Relaxed structures from a DFT study of a free-standing (001) film of 4 cation layers cut from monoclinic (P21/c) Hf0.5Zr0.5O2; Hf and Zr in alternate planes, in-plane lattice relaxed, with areas as cut, bare

They can include metastable forms, forms that only their symmetry keeps from distorting, and reference structures, such as a clean host or a free molecule. Many lattices were held, and may come from another functional. Learned potentials proposed many of the starting structures, and made any amorphous part.

A film (4 Hf, 16 O and 4 Zr atoms), relaxed in r2SCAN+rVV10 with the lattice free:
24
Lattice="5.1102 -0.3775 0 -0.3848 5.1086 0 0 0 23.8" pbc="T T F"
O 3.834 0.515 6.987
O 1.091 3.301 6.987
Zr -0.094 2.098 8.004
Hf 2.27 4.461 8.066
O 1.293 0.738 8.828
O 3.63 3.079 8.821
O 3.808 0.541 9.652
O 1.089 3.303 9.657
Hf 2.472 1.891 10.451
Zr -0.271 4.646 10.472
O 0.943 1.08 11.485
O 3.301 3.417 11.467
O 3.276 1.078 12.315
O 0.534 3.851 12.333
Hf 1.748 0.267 13.349
Zr 4.106 2.622 13.328
O 0.411 1.617 14.148
O 2.746 3.964 14.143
O 2.927 1.421 14.972
O 0.205 4.188 14.979
Hf 1.565 2.806 15.734
Zr 4.314 0.061 15.796
O 0.386 1.644 16.813
O 2.744 3.966 16.813
